Relaxed structures from a DFT study of amorphous ZrN; melt-quenched

They can include metastable forms, forms that only their symmetry keeps from distorting, and reference structures, such as a clean host or a free molecule. Many lattices were held, and may come from another functional. Learned potentials proposed many of the starting structures, and made any amorphous part.

A cell of the glass (70 N and 70 Zr atoms), relaxed in PBEsol with its volume free:
140
Lattice="12.347 0 0 0 12.347 0 0 0 12.347" pbc="T T T"
N 12.141 2.691 0.031
Zr 9.941 1.836 0.15
Zr 10.453 8.447 0.205
Zr 6.925 5.638 0.404
N 4.965 0.879 0.524
N 0.518 11.845 0.477
Zr 2.989 0.211 0.635
N 8.621 7.226 0.563
Zr 1.492 9.629 0.583
N 6.488 3.589 0.813
N 11.206 6.5 0.946
Zr 8.077 11.334 1.018
N 1.553 7.559 1.351
N 6.53 9.761 1.387
Zr 6.721 1.558 1.482
N 3.482 10.564 1.491
Zr 11.607 4.417 1.63
Zr 0.15 1.336 1.737
Zr 2.29 5.596 2.069
Zr 11.405 10.849 2.135
N 10.587 2.639 2.2
Zr 6.018 7.649 2.215
N 2.11 0.822 2.361
N 1.125 3.714 2.416
Zr 9.363 6.423 2.379
N 4.215 6.578 2.389
N 9.355 10.672 2.513
N 7.173 5.631 2.623
Zr 5.369 4.355 2.716
Zr 8.68 3.475 2.847
Zr 12.315 7.691 2.808
N 0.966 9.765 2.825
N 6.886 12.276 2.845
Zr 2.911 8.458 2.861
Zr 5.551 10.602 3.055
N 11.376 0.181 3.338
Zr 2.762 2.542 3.317
Zr 2.314 11.324 3.428
N 6.689 2.804 3.541
N 11.13 5.806 3.623
Zr 8.942 0.152 3.673
N 1.715 6.816 3.994
N 3.542 4.4 4.109
N 8.587 7.375 4.101
Zr 9.02 9.388 4.118
Zr 11.368 2.076 4.307
N 3.802 10.091 4.285
Zr 5.77 1.179 4.39
Zr 0.513 5.061 4.56
Zr 3.769 6.408 4.727
N 6.77 9.804 4.698
N 9.425 2.573 4.762
Zr 7.195 6.013 4.755
N 3.521 1.465 5.043
N 10.875 8.782 5.074
Zr 11.716 11.095 5.155
N 1.395 11.578 5.185
N 7.575 0.729 5.472
Zr 10.249 6.809 5.51
N 9.479 11.14 5.481
Zr 7.516 3.109 5.722
N 0.16 3.186 5.736
N 5.706 7.16 5.747
Zr 4.899 9.218 5.837
N 8.629 5.144 6.026
Zr 1.486 1.192 6.085
Zr 3.94 3.528 6.173
Zr 7.385 11.047 6.225
N 11.642 0.595 6.262
N 3.075 8.144 6.446
Zr 9.487 0.92 6.465
N 5.656 2.245 6.513
Zr 10.419 3.908 6.507
N 11.996 5.769 6.517
Zr 2.014 10.263 6.721
Zr 4.321 0.532 6.975
N 5.271 10.992 7.017
Zr 1.405 6.999 7.054
Zr 10.141 9.495 7.083
N 2.615 5.32 7.181
N 12.314 10.129 7.156
Zr 7.336 7.746 7.286
N 2.635 2.48 7.407
N 2.37 12.176 7.542
N 8.627 2.854 7.575
Zr 4.531 6.538 7.607
Zr 0.906 3.861 7.677
N 9.44 7.285 7.779
N 8.042 9.776 7.874
N 6.507 5.91 8.21
Zr 11.672 11.981 8.271
N 9.698 0.362 8.392
Zr 8.391 5.054 8.416
N 5.382 8.404 8.354
Zr 6.695 1.94 8.454
N 11.064 4.053 8.529
Zr 11.232 6.364 8.7
N 2.235 9.79 8.794
Zr 6.174 10.276 8.942
N 6.911 12.343 9.134
N 1.026 7.201 9.234
Zr 9.928 2.291 9.252
Zr 0.278 9.252 9.315
N 10.573 10.336 9.263
Zr 3.292 2.444 9.438
Zr 2.661 11.686 9.54
Zr 9.253 8.712 9.607
Zr 5.501 4.583 9.722
Zr 3.6 8.637 9.678
Zr 2.308 5.491 9.754
N 1.406 3.429 9.907
N 4.207 6.46 9.908
N 0.598 11.565 9.961
Zr 6.325 7.173 10.119
Zr 8.798 11.898 10.157
N 5.558 2.429 10.303
N 4.517 10.747 10.395
Zr 11.777 3.952 10.58
N 7.499 5.287 10.634
N 10.651 7.373 10.593
Zr 5.761 0.323 10.914
N 10.592 0.655 10.858
Zr 0.481 1.152 10.926
N 9.677 3.506 11.156
N 2.659 1.427 11.259
Zr 7.546 3.094 11.268
Zr 11.345 11.034 11.436
Zr 9.532 5.78 11.469
N 0.067 9.061 11.475
N 3.097 8.575 11.696
N 9.275 10.191 11.69
Zr 0.411 6.907 11.76
N 7.783 0.808 12.003
N 2.124 5.532 12.004
Zr 7.604 8.833 12.119
Zr 4.602 2.871 12.238
Zr 1.82 3.491 12.199
Zr 3.93 6.671 12.168
N 5.845 7.571 12.344
Zr 4.747 9.747 12.339

A cell of the glass (70 N and 70 Zr atoms), relaxed in PBEsol with its volume free:
140
Lattice="12.3787 0 0 0 12.3787 0 0 0 12.3787" pbc="T T T"
Zr 0.936 2.09 0.127
Zr 7.286 3.08 0.094
Zr 0.135 11.231 0.173
N 4.306 5.312 0.471
N 3.504 8.88 0.505
N 10.386 4.992 0.723
N 2.454 3.294 0.92
N 2.024 0.312 1.101
Zr 2.249 5.389 1.147
N 5.539 2.537 1.201
Zr 8.378 6.136 1.17
Zr 3.261 10.916 1.269
Zr 6.359 11.852 1.317
N 7.158 9.874 1.42
N 8.553 12.186 1.504
N 11.69 2.489 1.68
Zr 9.454 10.251 1.703
Zr 11.601 6.326 1.935
N 1.295 7.45 1.867
Zr 10.517 0.787 2.081
Zr 3.67 1.75 2.087
N 7.6 4.227 2.274
Zr 5.346 4.955 2.283
N 11.753 11.257 2.31
N 6.658 6.691 2.419
Zr 3.385 8.141 2.438
Zr 9.705 3.757 2.609
N 4.549 12.205 2.551
Zr 0.399 9.311 2.71
N 0.842 4.91 2.947
N 2.38 10.078 3.002
N 3.51 6.035 3.146
N 9.668 6.095 3.119
Zr 6.705 8.583 3.052
N 8.948 1.778 3.157
Zr 6.832 2.458 3.207
Zr 1.468 12.18 3.264
Zr 0.324 2.959 3.462
N 2.173 1.866 3.596
N 4.791 3.28 3.604
Zr 8.151 12.047 3.699
N 9.296 10.245 3.873
Zr 1.403 6.744 4.017
Zr 9.782 8.156 3.982
Zr 2.896 4.165 4.13
N 4.799 8.733 4.126
Zr 7.782 5.687 4.159
Zr 11.114 11.458 4.469
N 10.986 3.368 4.636
Zr 4.86 11.899 4.596
Zr 10.834 5.404 4.936
N 7.735 7.937 4.903
N 0.433 10.355 4.953
Zr 2.695 9.779 5.116
N 2.626 11.988 5.051
Zr 9.615 1.873 5.164
N 7.439 2.908 5.221
Zr 4.197 6.839 5.211
N 6.86 11.183 5.254
N 1.494 3.387 5.539
N 11.544 0.649 5.845
Zr 2.762 1.594 5.752
Zr 5.381 3.397 5.762
N 4.88 1.233 5.947
N 2.221 7.512 5.915
Zr 5.91 9.316 5.969
Zr 8.756 10.167 6.029
N 3.871 4.871 6.102
N 9.105 5.577 6.121
Zr 0.234 8.567 6.267
Zr 7.006 0.761 6.427
N 4.274 10.411 6.48
N 12.067 5.275 6.586
Zr 12.151 3.098 6.674
Zr 0.886 11.776 6.7
Zr 1.797 5.245 6.878
Zr 7.725 7.017 6.901
Zr 8.116 3.832 7.08
N 5.206 7.542 7.114
N 8.808 1.85 7.35
N 1.663 9.87 7.392
N 7.564 9.156 7.578
Zr 10.366 0.315 7.671
N 2.363 0.766 7.705
N 6.052 3.573 7.841
N 9.93 10.544 7.803
Zr 4.206 11.933 7.842
N 11.685 7.811 7.925
Zr 3.141 8.302 7.867
Zr 4.811 5.547 8.03
Zr 10.58 5.818 8.044
N 1.4 3.612 8.266
N 6.184 0.315 8.405
N 11.549 2.006 8.362
Zr 9.811 8.576 8.518
N 2.652 6.259 8.596
N 12.316 11.805 8.557
Zr 7.787 10.987 8.812
N 8.918 4.781 8.962
Zr 6.224 8.323 9.023
Zr 4.537 2.442 9.088
Zr 1.005 1.569 9.219
N 6.606 6.248 9.182
Zr 7.838 1.48 9.315
Zr 10.345 3.141 9.491
Zr 0.621 7.623 9.526
Zr 1.523 10.664 9.581
N 9.351 0.007 9.662
Zr 6.915 4.183 9.766
N 3.623 11.421 9.773
Zr 2.201 4.613 9.88
Zr 10.838 10.904 9.886
N 4.48 4.504 10.018
N 2.509 8.691 9.992
N 6.215 10.27 10.002
N 10.694 6.946 10.146
Zr 8.574 6.491 10.389
N 2.765 2.355 10.535
N 6.033 2.277 10.626
Zr 5.765 12.317 10.628
N 0.098 9.512 10.806
N 0.895 0.179 10.982
N 8.932 2.391 11.046
N 12.065 3.251 11
Zr 4.218 9.625 10.962
Zr 11.793 5.469 11.349
Zr 5.405 6.113 11.324
N 5.779 8.11 11.282
Zr 2.982 0.329 11.356
N 1.413 6.073 11.423
Zr 10.707 8.489 11.712
Zr 7.368 9.305 11.748
Zr 9.045 0.136 11.815
N 7.369 5.18 11.772
Zr 4.288 3.267 11.926
N 10.283 10.717 12.034
N 8.744 7.786 12.195
Zr 1.567 8.345 12.2
N 4.744 11.44 12.245
Zr 10.457 3 12.368

A cell of the glass (70 N and 70 Zr atoms), relaxed in PBEsol with its volume free:
140
Lattice="12.5004 0 0 0 12.5004 0 0 0 12.5004" pbc="T T T"
N 6.647 4.021 0.269
N 3.915 5.532 0.316
Zr 5.97 6.304 0.271
N 3.148 12.446 0.279
N 7.06 8.138 0.354
Zr 1.012 12.083 0.471
N 10.66 4.128 0.556
N 1.477 10.06 0.701
N 4.78 1.795 0.782
Zr 6.865 1.813 0.935
Zr 6.499 10.127 1.001
N 11.431 11.492 0.995
Zr 9.221 12.192 1.042
N 10.344 1.438 1.178
N 6.803 12.2 1.238
Zr 11.801 9.376 1.442
Zr 10.423 6.224 1.659
N 4.469 10.163 1.729
Zr 2.862 2.28 1.77
Zr 0.986 6.426 1.82
N 9.795 8.31 1.946
N 1.934 4.289 1.958
Zr 4.621 12.472 1.996
N 0.956 1.414 2.187
Zr 9.696 2.99 2.269
N 8.664 5.218 2.275
Zr 2.577 9.118 2.311
Zr 7.63 7.575 2.419
Zr 3.839 5.422 2.452
N 5.818 6.299 2.545
Zr 6.822 4.283 2.602
N 2.777 7.135 2.741
Zr 11.551 0.406 2.764
N 7.683 2.119 2.879
Zr 0.246 3.534 2.996
N 0.4 8.333 2.958
N 7.282 9.731 2.988
N 11.888 5.51 3.057
N 9.507 11.865 3.28
Zr 7.338 12.161 3.37
N 3.821 1.343 3.567
N 11.031 2.368 3.648
Zr 9.381 9.729 3.556
Zr 5.186 9.736 4.056
N 0.386 12.024 4.17
Zr 1.828 1.167 4.347
N 2.786 9.578 4.327
Zr 0.518 9.941 4.419
Zr 8.998 5.333 4.476
Zr 12.024 7.029 4.514
Zr 4.674 3.238 4.835
N 6.748 4.316 4.78
Zr 5.86 6.288 4.809
N 0.897 3.082 4.926
N 3.8 5.286 4.887
Zr 2.889 7.338 4.924
Zr 7.672 2.315 5.012
N 10.118 6.932 5.345
N 6.357 8.467 5.39
Zr 4.711 0.239 5.499
Zr 9.634 12.066 5.475
N 7.493 0.164 5.619
Zr 11.22 2.794 5.743
N 1.109 6.344 5.701
N 9.029 9.801 5.671
N 9.229 3.629 5.764
N 2.525 12.4 5.891
Zr 2.103 4.493 5.998
Zr 8.258 7.804 6.172
Zr 7.032 10.584 6.202
N 4.922 10.706 6.235
Zr 0.196 12.185 6.288
Zr 2.869 10.331 6.357
N 10.879 0.923 6.473
N 3.797 2.305 6.51
Zr 10.897 9.473 6.749
N 0.6 10.073 6.708
Zr 7.341 4.569 6.909
N 3.081 8.241 7.058
N 6.247 6.316 7.206
Zr 0.988 7.951 7.236
Zr 10.464 6.037 7.331
Zr 5.257 8.186 7.331
N 11.415 3.972 7.52
Zr 2.602 0.632 7.902
Zr 7.613 0.555 7.939
N 9.634 8.011 7.92
Zr 5.234 2.269 8.069
N 2.118 4.777 8.052
N 8.847 5.121 8.247
N 0.5 0.436 8.299
N 6.564 9.613 8.308
Zr 10.616 0.036 8.477
N 2.9 11.046 8.608
Zr 9.694 3.165 8.695
Zr 5.143 11.298 8.695
Zr 0.212 4.773 8.837
Zr 8.653 9.854 8.812
Zr 0.666 10.818 8.944
N 10.949 10.39 8.991
Zr 3.056 8.942 9.198
Zr 5.658 5.577 9.3
N 4.651 7.442 9.433
N 0.93 8.572 9.417
N 8.701 11.927 9.385
N 6.085 0.745 9.632
Zr 2.969 3.672 9.574
N 11.218 6.128 9.559
Zr 11.277 8.331 9.593
N 2.752 1.616 9.757
N 10.906 1.709 9.847
N 5.128 3.49 9.928
Zr 8.916 6.367 9.933
Zr 0.5 1.404 10.134
N 8.472 8.429 10.294
Zr 7.101 2.643 10.525
N 0.687 3.722 10.586
N 9.02 3.791 10.609
Zr 6.326 8.546 10.559
N 6.995 6.051 10.796
N 0.46 11.9 10.971
Zr 7.382 12.005 11.011
Zr 4.179 1.011 11.176
Zr 3.455 6.708 11.19
N 3.089 8.752 11.322
N 5.748 10.505 11.301
Zr 10.932 11.047 11.323
Zr 11.684 5.472 11.589
Zr 1.023 8.53 11.673
N 11.354 9.053 11.733
N 8.263 1.234 11.844
Zr 10.133 2.282 11.754
N 1.249 6.447 12.007
N 9.804 6.507 12
Zr 4.708 3.65 12.142
N 8.813 10.679 12.128
Zr 3.701 10.478 12.209
Zr 1.87 4.387 12.29
Zr 9.167 8.585 12.296
Zr 8.568 4.791 12.445
